Relaxed structures: P42/m PdS(101) on P42/mnm SnO2(100)

1 cell of PdS(101) on 4 of SnO2(100), with [010] along [001]; the film is strained by +2.9% and −0.6% in the plane and −1.5% along its normal. The learned potential PET-MAD placed the film on the substrate, for up to three pairs of terminations. DFT then relaxed up to 6 Å on each side of the interface, with the rest of the substrate held and the rest of the film rigid, and the same atoms of each slab alone.

The interface (64 O, 40 Pd, 40 S and 32 Sn atoms), relaxed in r2SCAN+rVV10:
176
Lattice="6.4097 0 0 0 9.5039 0 0 0 56" pbc="T T F"
O 3.204 1.725 6.948
O 6.409 1.725 6.948
O 3.204 6.477 6.948
O 6.409 6.477 6.948
Sn 1.601 2.321 7.982
Sn 4.806 2.321 7.982
Sn 1.601 7.073 7.982
Sn 4.806 7.073 7.982
O 0 3.425 8.841
O 3.205 3.425 8.841
O 0 8.177 8.841
O 3.205 8.177 8.841
O 1.601 0.973 9.499
O 4.806 0.973 9.499
O 1.601 5.725 9.499
O 4.806 5.725 9.499
Sn 3.203 0.005 10.384
Sn 6.408 0.005 10.384
Sn 3.203 4.757 10.384
Sn 6.408 4.757 10.384
O 1.601 3.822 11.292
O 4.806 3.822 11.292
O 1.601 8.574 11.292
O 4.806 8.574 11.292
O 0 1.451 11.843
O 3.205 1.451 11.843
O 0 6.203 11.843
O 3.205 6.203 11.843
Sn 1.602 2.376 12.756
Sn 4.807 2.376 12.756
Sn 1.602 7.128 12.756
Sn 4.807 7.128 12.756
O 0 3.3 13.679
O 3.205 3.3 13.679
O 0 8.052 13.679
O 3.205 8.052 13.679
O 1.602 0.923 14.208
O 4.807 0.923 14.208
O 1.602 5.676 14.208
O 4.807 5.676 14.208
Sn 0 0 15.132
Sn 3.205 0 15.132
Sn 0 4.752 15.132
Sn 3.205 4.752 15.132
O 1.602 3.828 16.055
O 4.807 3.828 16.055
O 1.602 8.58 16.055
O 4.807 8.58 16.055
O 0 1.452 16.584
O 3.205 1.452 16.584
O 0 6.204 16.584
O 3.205 6.204 16.584
Sn 1.602 2.376 17.508
Sn 4.807 2.376 17.508
Sn 1.602 7.128 17.508
Sn 4.807 7.128 17.508
O 0 3.3 18.431
O 3.205 3.3 18.431
O 0 8.052 18.431
O 3.205 8.052 18.431
O 1.602 0.923 18.96
O 4.807 0.923 18.96
O 1.602 5.676 18.96
O 4.807 5.676 18.96
Sn 0 0 19.884
Sn 3.205 0 19.884
Sn 0 4.752 19.884
Sn 3.205 4.752 19.884
O 1.61 3.82 20.778
O 4.801 3.824 20.801
O 1.603 8.565 20.781
O 4.801 8.564 20.782
O 3.218 1.438 21.372
O 6.4 1.439 21.357
O 3.206 6.176 21.357
O 6.401 6.17 21.359
Sn 1.614 2.394 22.232
Sn 1.603 7.114 22.245
Sn 4.806 2.404 22.282
Sn 4.788 7.129 22.254
O 0.029 3.369 23.09
O 3.178 8.13 23.108
O 6.4 8.103 23.057
O 3.193 3.358 23.198
O 4.804 1.047 23.826
O 1.546 1.075 23.78
O 1.633 5.773 23.798
O 4.843 5.793 23.817
Sn 3.118 0.015 24.627
Sn 0.034 4.691 24.597
Sn 6.371 9.411 24.561
Sn 3.276 4.737 24.756
O 4.755 8.536 25.409
O 4.923 3.788 25.527
O 1.501 8.705 25.564
O 1.578 4.151 25.782
S 3.323 1.212 27.047
S 3.715 6.107 27.034
Pd 3.872 8.409 27.273
Pd 5.109 2.431 27.783
Pd 2.118 4.626 27.941
S 0.715 2.996 28.76
S 6.335 7.738 28.797
Pd 1.813 0.956 28.886
Pd 5.186 5.704 28.873
S 3.897 3.815 29.131
S 3.018 8.505 29.314
Pd 1.66 6.803 30.075
Pd 5.076 9.218 30.192
S 0.639 0.774 30.861
S 6.341 5.439 30.858
Pd 0.355 3.124 31.082
Pd 3.458 3.447 31.372
S 3.829 1.138 31.59
S 3.168 5.796 31.574
Pd 5.125 6.814 32.353
Pd 2.102 9.253 32.393
S 0.705 7.608 33.322
S 6.306 2.849 33.374
Pd 5.099 0.858 33.501
Pd 1.904 5.612 33.505
S 3.901 8.369 33.627
S 3.092 3.61 33.68
Pd 1.696 1.966 34.608
Pd 5.082 4.406 34.646
S 6.372 0.58 35.423
S 0.637 5.412 35.434
Pd 0.343 7.762 35.641
Pd 3.455 8.086 35.907
S 3.161 0.933 36.114
S 3.834 5.766 36.122
Pd 5.125 1.94 36.899
Pd 2.102 4.379 36.939
S 0.705 2.734 37.868
S 6.306 7.48 37.92
Pd 5.099 5.488 38.047
Pd 1.904 0.738 38.051
S 3.901 3.495 38.173
S 3.092 8.24 38.227
Pd 1.696 6.596 39.155
Pd 5.082 9.036 39.192
S 0.637 0.538 39.98
S 6.372 5.21 39.97
Pd 0.343 2.888 40.187
Pd 3.455 3.213 40.453
S 3.834 0.892 40.668
S 3.161 5.563 40.66
Pd 5.125 6.57 41.446
Pd 2.102 9.009 41.485
S 0.705 7.364 42.414
S 6.306 2.606 42.467
Pd 5.099 0.614 42.594
Pd 1.904 5.368 42.597
S 3.901 8.125 42.72
S 3.092 3.366 42.773
Pd 1.696 1.722 43.701
Pd 5.082 4.162 43.738
S 6.38 0.312 44.495
S 0.644 5.155 44.519
Pd 0.348 7.493 44.731
Pd 3.434 7.837 44.995
S 3.161 0.685 45.207
S 3.857 5.518 45.244
Pd 5.127 1.699 45.957
Pd 2.145 4.122 46.018
S 0.763 2.43 46.81
S 6.285 7.165 47.005
Pd 1.964 0.487 47.193
Pd 5.049 5.215 47.221
S 3.896 3.194 47.33
S 3.07 7.965 47.311
Pd 1.711 6.185 47.991
Pd 5.13 8.848 47.984
Pd 0.333 2.571 48.983
S 0.109 4.824 49.001
S 0.535 0.258 49.052

The strained slab of P42/m PdS(101) alone (40 Pd and 40 S atoms), relaxed in r2SCAN+rVV10:
80
Lattice="6.4097 0 0 0 9.5039 0 0 0 35.84" pbc="T T F"
S 3.215 1.207 6.915
S 3.666 6.12 6.944
Pd 3.438 8.384 6.993
Pd 5.027 2.145 7.959
Pd 2.056 4.768 7.952
S 0.689 3.002 8.666
Pd 5.129 5.747 8.747
S 6.29 7.766 8.66
Pd 1.82 0.977 8.807
S 3.884 3.811 8.943
S 3.009 8.523 9.162
Pd 1.626 6.842 9.945
Pd 5.054 9.253 10.029
S 6.322 5.452 10.727
S 0.607 0.782 10.767
Pd 0.339 3.129 10.972
Pd 3.409 3.47 11.223
S 3.135 5.815 11.437
S 3.798 1.16 11.461
Pd 5.103 6.817 12.225
Pd 2.079 9.256 12.265
S 6.283 2.853 13.246
S 0.682 7.611 13.194
Pd 5.076 0.862 13.373
Pd 1.881 5.616 13.377
S 3.878 8.373 13.499
S 3.069 3.613 13.552
Pd 1.673 1.969 14.48
Pd 5.059 4.41 14.518
S 6.349 0.584 15.295
S 0.614 5.416 15.306
Pd 0.32 7.765 15.512
Pd 3.432 8.09 15.779
S 3.138 0.936 15.986
S 3.811 5.77 15.993
Pd 5.103 1.943 16.771
Pd 2.079 4.382 16.811
S 0.682 2.738 17.74
S 6.283 7.483 17.792
Pd 1.881 0.742 17.923
Pd 5.076 5.492 17.919
S 3.878 3.499 18.045
S 3.069 8.244 18.099
Pd 1.673 6.599 19.026
Pd 5.059 9.04 19.064
S 6.349 5.214 19.841
S 0.614 0.542 19.852
Pd 0.32 2.891 20.059
Pd 3.432 3.216 20.325
S 3.811 0.896 20.54
S 3.138 5.567 20.532
Pd 5.103 6.573 21.317
Pd 2.079 9.012 21.357
S 6.283 2.609 22.339
S 0.682 7.368 22.286
Pd 5.076 0.618 22.466
Pd 1.881 5.372 22.469
S 3.069 3.37 22.645
S 3.878 8.129 22.592
Pd 1.673 1.725 23.573
Pd 5.059 4.166 23.61
S 6.357 0.316 24.367
S 0.621 5.159 24.391
Pd 0.325 7.496 24.603
Pd 3.412 7.841 24.867
S 3.138 0.688 25.079
S 3.834 5.521 25.116
Pd 5.104 1.703 25.829
Pd 2.122 4.126 25.89
S 0.74 2.433 26.682
S 6.262 7.168 26.877
Pd 1.941 0.49 27.064
Pd 5.026 5.219 27.093
S 3.873 3.197 27.202
S 3.047 7.969 27.183
Pd 1.688 6.188 27.863
Pd 5.107 8.852 27.856
S 0.512 0.262 28.924
Pd 0.31 2.575 28.855
S 0.086 4.828 28.873

The interface (64 O, 40 Pd, 40 S and 32 Sn atoms), relaxed in r2SCAN+rVV10:
176
Lattice="6.4097 0 0 0 9.5039 0 0 0 56" pbc="T T F"
O 3.204 1.725 6.653
O 6.409 1.725 6.653
O 3.204 6.477 6.653
O 6.409 6.477 6.653
Sn 1.601 2.321 7.688
Sn 4.806 2.321 7.688
Sn 1.601 7.073 7.688
Sn 4.806 7.073 7.688
O 0 3.425 8.547
O 3.205 3.425 8.547
O 0 8.177 8.547
O 3.205 8.177 8.547
O 1.601 0.973 9.205
O 4.806 0.973 9.205
O 1.601 5.725 9.205
O 4.806 5.725 9.205
Sn 3.203 0.005 10.089
Sn 6.408 0.005 10.089
Sn 3.203 4.757 10.089
Sn 6.408 4.757 10.089
O 1.601 3.822 10.997
O 4.806 3.822 10.997
O 1.601 8.574 10.997
O 4.806 8.574 10.997
O 0 1.451 11.549
O 3.205 1.451 11.549
O 0 6.203 11.549
O 3.205 6.203 11.549
Sn 1.602 2.376 12.461
Sn 4.807 2.376 12.461
Sn 1.602 7.128 12.461
Sn 4.807 7.128 12.461
O 0 3.3 13.385
O 3.205 3.3 13.385
O 0 8.052 13.385
O 3.205 8.052 13.385
O 1.602 0.923 13.914
O 4.807 0.923 13.914
O 1.602 5.676 13.914
O 4.807 5.676 13.914
Sn 0 0 14.837
Sn 3.205 0 14.837
Sn 0 4.752 14.837
Sn 3.205 4.752 14.837
O 1.602 3.828 15.761
O 4.807 3.828 15.761
O 1.602 8.58 15.761
O 4.807 8.58 15.761
O 0 1.452 16.29
O 3.205 1.452 16.29
O 0 6.204 16.29
O 3.205 6.204 16.29
Sn 1.602 2.376 17.213
Sn 4.807 2.376 17.213
Sn 1.602 7.128 17.213
Sn 4.807 7.128 17.213
O 0 3.3 18.137
O 3.205 3.3 18.137
O 0 8.052 18.137
O 3.205 8.052 18.137
O 1.602 0.923 18.666
O 4.807 0.923 18.666
O 1.602 5.676 18.666
O 4.807 5.676 18.666
Sn 0 0 19.589
Sn 3.205 0 19.589
Sn 0 4.752 19.589
Sn 3.205 4.752 19.589
O 1.602 3.834 20.49
O 4.808 3.83 20.485
O 1.603 8.58 20.531
O 4.808 8.579 20.532
O 3.202 1.449 21.026
O 0.003 1.452 21.026
O 0 6.2 21.06
O 3.207 6.2 21.06
Sn 1.603 2.392 21.936
Sn 4.805 2.382 21.927
Sn 1.604 7.12 21.979
Sn 4.81 7.11 21.983
O 3.211 3.345 22.804
O 6.4 3.337 22.81
O 3.214 8.056 22.924
O 6.409 8.057 22.923
O 1.61 1.014 23.43
O 4.816 1.004 23.43
O 1.596 5.743 23.477
O 4.806 5.729 23.502
Sn 3.181 4.682 24.344
Sn 0.021 9.495 24.344
Sn 3.217 9.497 24.344
Sn 0.006 4.654 24.353
O 1.61 3.79 25.241
O 4.776 3.773 25.265
O 1.624 8.984 25.455
O 4.828 9.039 25.496
S 0.068 6.19 26.466
S 3.262 6.316 26.571
Pd 4.756 4.687 27.286
Pd 5.032 7.605 27.625
Pd 1.668 5.024 27.694
S 0.577 8.571 28.405
S 6.384 3.588 28.522
Pd 0.238 1.269 28.748
Pd 3.308 1.51 28.975
S 3.168 3.844 29.033
S 3.68 8.759 29.119
Pd 1.971 7.377 29.876
Pd 5.071 4.882 29.998
S 6.177 0.939 30.948
S 0.623 5.753 30.885
Pd 1.817 3.739 31.03
Pd 4.977 8.452 31.033
S 2.986 1.744 31.249
S 3.772 6.468 31.155
Pd 1.597 0.098 32.144
Pd 4.983 2.538 32.181
S 0.539 3.545 32.969
S 6.274 8.217 32.959
Pd 0.245 5.894 33.176
Pd 3.357 6.219 33.442
S 3.063 8.569 33.649
S 3.735 3.899 33.657
Pd 5.027 0.072 34.434
Pd 2.003 2.511 34.474
S 0.607 0.867 35.403
S 6.207 5.612 35.456
Pd 5.001 3.621 35.583
Pd 1.806 8.374 35.586
S 3.803 1.627 35.709
S 2.994 6.372 35.762
Pd 1.597 4.728 36.69
Pd 4.983 7.169 36.727
S 6.274 3.343 37.505
S 0.539 8.175 37.516
Pd 0.245 1.02 37.722
Pd 3.357 1.345 37.989
S 3.063 3.696 38.196
S 3.735 8.529 38.203
Pd 5.027 4.702 38.981
Pd 2.003 7.141 39.021
S 0.607 5.496 39.95
S 6.207 0.738 40.002
Pd 1.806 3.501 40.133
Pd 5.001 8.251 40.129
S 2.994 1.499 40.308
S 3.803 6.258 40.255
Pd 1.597 9.358 41.236
Pd 4.983 2.295 41.274
S 0.539 3.301 42.062
S 6.274 7.973 42.051
Pd 0.245 5.65 42.268
Pd 3.357 5.975 42.535
S 3.735 3.655 42.75
S 3.063 8.325 42.742
Pd 5.027 9.332 43.527
Pd 2.003 2.267 43.567
S 0.615 0.608 44.441
S 6.171 5.392 44.536
Pd 4.986 3.412 44.703
Pd 1.778 8.124 44.675
S 3.82 1.38 44.78
S 2.936 6.1 44.845
Pd 1.558 4.392 45.683
Pd 4.895 6.882 45.874
S 0.425 7.977 46.576
Pd 0.2 0.77 46.721
S 6.262 3.075 46.688
Pd 3.199 0.845 46.948
S 2.985 3.158 47.217
S 3.664 8.156 47.405
Pd 4.774 4.438 48.041
Pd 1.788 6.897 48.046
Pd 1.275 4.171 48.42
S 6.295 5.813 49.156
S 3.035 5.367 49.325

The strained slab of P42/m PdS(101) alone (40 Pd and 40 S atoms), relaxed in r2SCAN+rVV10:
80
Lattice="6.4097 0 0 0 9.5039 0 0 0 36" pbc="T T F"
S 6.325 5.976 6.57
S 3.241 6.372 6.757
Pd 4.627 4.66 7.334
Pd 1.646 5.039 7.832
Pd 5.076 7.505 7.866
S 0.645 8.526 8.494
S 6.323 3.53 8.553
Pd 0.242 1.224 8.881
Pd 3.334 1.487 9.151
S 3.174 3.828 9.207
S 3.713 8.73 9.294
Pd 2.008 7.343 10.019
Pd 5.089 4.837 10.128
S 0.633 5.707 11.009
S 6.212 0.884 11.082
Pd 1.812 3.698 11.164
Pd 5.014 8.399 11.182
S 3.801 6.413 11.307
S 3.003 1.714 11.407
Pd 1.633 0.044 12.285
Pd 5.019 2.485 12.323
S 0.574 3.491 13.111
S 6.309 8.163 13.1
Pd 0.28 5.84 13.317
Pd 3.392 6.165 13.584
S 3.771 3.845 13.798
S 3.098 8.515 13.791
Pd 5.062 0.019 14.576
Pd 2.038 2.457 14.616
S 0.642 0.813 15.545
S 6.243 5.558 15.597
Pd 5.036 3.567 15.724
Pd 1.841 8.321 15.728
S 3.838 1.574 15.85
S 3.029 6.319 15.904
Pd 1.633 4.674 16.831
Pd 5.019 7.115 16.869
S 6.309 3.289 17.646
S 0.574 8.121 17.657
Pd 0.28 0.966 17.864
Pd 3.392 1.291 18.13
S 3.098 3.642 18.337
S 3.771 8.475 18.345
Pd 5.062 4.649 19.122
Pd 2.038 7.087 19.162
S 6.243 0.684 20.143
S 0.642 5.443 20.091
Pd 1.841 3.447 20.274
Pd 5.036 8.197 20.271
S 3.838 6.204 20.397
S 3.029 1.445 20.45
Pd 5.019 2.241 21.415
Pd 1.633 9.305 21.378
S 0.574 3.247 22.204
S 6.309 7.919 22.193
Pd 0.28 5.596 22.41
Pd 3.392 5.921 22.677
S 3.771 3.601 22.891
S 3.098 8.272 22.884
Pd 2.038 2.213 23.709
Pd 5.062 9.279 23.669
S 0.65 0.554 24.582
S 6.206 5.338 24.678
Pd 5.021 3.358 24.844
Pd 1.813 8.07 24.817
S 3.855 1.326 24.921
S 2.971 6.046 24.986
Pd 1.593 4.338 25.825
Pd 4.93 6.828 26.016
S 0.46 7.923 26.718
S 6.297 3.021 26.829
Pd 0.235 0.717 26.863
Pd 3.234 0.791 27.09
S 3.02 3.104 27.359
S 3.699 8.102 27.546
Pd 4.809 4.385 28.183
Pd 1.823 6.843 28.187
Pd 1.31 4.117 28.562
S 6.331 5.759 29.297
S 3.07 5.313 29.467
